Relaxed structures: Cu5Sn4 with Pt on 5 of 15 Cu sites

The cell and atoms relaxed within their starting symmetry. The learned potential PET-MAD chose the sites of any additives.

The crystal (Cu10Pt5Sn12), relaxed in r2SCAN:
27
Lattice="7.3071 -0.0005 -0.0064 -3.654 6.3242 0.0403 -0.0088 -0.038 10.4812" pbc="T T T"
Sn 1.257 6.315 0.035
Sn 0.948 2.255 0.23
Pt 3.517 2.092 1.327
Cu 3.63 6.248 1.282
Cu -0.328 4.34 1.352
Sn 2.116 4.304 2.545
Sn 6.053 1.958 2.578
Cu 4.715 4.211 2.571
Sn 2.397 0.144 2.838
Cu 3.593 2.249 3.944
Pt -0.163 4.203 3.979
Pt 3.53 6.264 3.99
Sn 1.097 2.085 5.134
Sn 1.126 6.279 5.302
Sn 4.754 4.234 5.398
Pt 3.505 2.072 6.529
Cu 7.186 0.054 6.613
Cu -0.076 4.046 6.567
Sn -1.283 6.128 7.694
Cu 1.02 2.046 7.881
Sn 2.359 4.34 7.876
Sn 5.747 2.009 8.015
Cu 7.256 0.017 9.164
Cu 3.265 1.957 9.166
Pt -0.138 4.186 9.196
Sn 4.583 4.027 10.268
Cu -1.408 6.281 10.516
